Relaxed surfaces of InNb3S6 (P6322)

Miller indices refer to the conventional cell with roughly a = 5.8 Å, c = 14.2 Å. A slab's termination, or an adsorbate's site, needn't be the most stable one. Unless it was free, the lattice is the bulk crystal's, which may come from another functional.

A (0001) slab (4 In, 12 Nb and 24 S atoms), relaxed in r2SCAN:
40
Lattice="5.8383 0 0 0 10.1122 0 0 0 28.2178" pbc="T T F"
In 5.818 6.742 7.298
S 1.949 0.004 9.311
S 4.871 1.686 9.316
S 1.948 3.365 9.311
S 4.854 5.044 9.309
S 1.948 6.74 9.303
S 4.858 8.442 9.308
Nb 0.013 0.005 10.843
Nb 2.926 1.685 10.837
Nb 0.013 3.362 10.821
Nb 2.903 5.052 10.846
Nb 2.904 8.436 10.825
Nb 5.831 6.742 10.86
S 1.928 0.038 12.407
S 4.849 1.649 12.404
S 1.99 3.367 12.408
S 4.838 5.088 12.4
S 1.922 6.705 12.405
S 4.902 8.433 12.399
In 5.834 3.371 14.107
In 2.923 8.427 14.111
S 3.92 0.032 15.818
S 0.997 1.649 15.813
S 3.856 3.377 15.818
S 0.991 5.094 15.81
S 3.909 6.705 15.814
S 0.929 8.423 15.81
Nb 2.926 1.685 17.358
Nb 0.016 3.38 17.393
Nb 2.906 5.061 17.375
Nb 5.832 6.741 17.381
Nb 2.906 8.418 17.397
Nb 0.016 10.108 17.372
S 0.971 1.684 18.914
S 3.9 3.386 18.909
S 0.971 5.06 18.907
S 3.886 6.742 18.902
S 0.971 8.421 18.907
S 3.903 10.1 18.909
In 2.939 1.685 20.92

A (0001) slab (2 In, 6 Nb and 12 S atoms), relaxed in r2SCAN with the first 7 atoms held:
20
Lattice="5.8383 0 0 -2.9191 5.0561 0 0 0 26.4155" pbc="T T F"
Nb 0 0 10.749
Nb 0 3.371 10.705
Nb 2.919 1.685 10.794
S 1.936 0.001 12.307
S 4.869 1.676 12.307
S 1.952 3.379 12.307
In 0 3.371 14.109
In 2.919 1.685 7.227
S 1.938 0.001 9.205
S 4.868 1.677 9.205
S 1.951 3.377 9.205
S 3.913 0.037 15.794
S 0.995 1.648 15.794
S 3.849 3.371 15.794
Nb 0 0 17.359
Nb 2.919 1.685 17.359
Nb 0 3.371 17.39
S 3.893 0.001 18.881
S 0.974 1.684 18.881
S 3.891 3.371 18.881
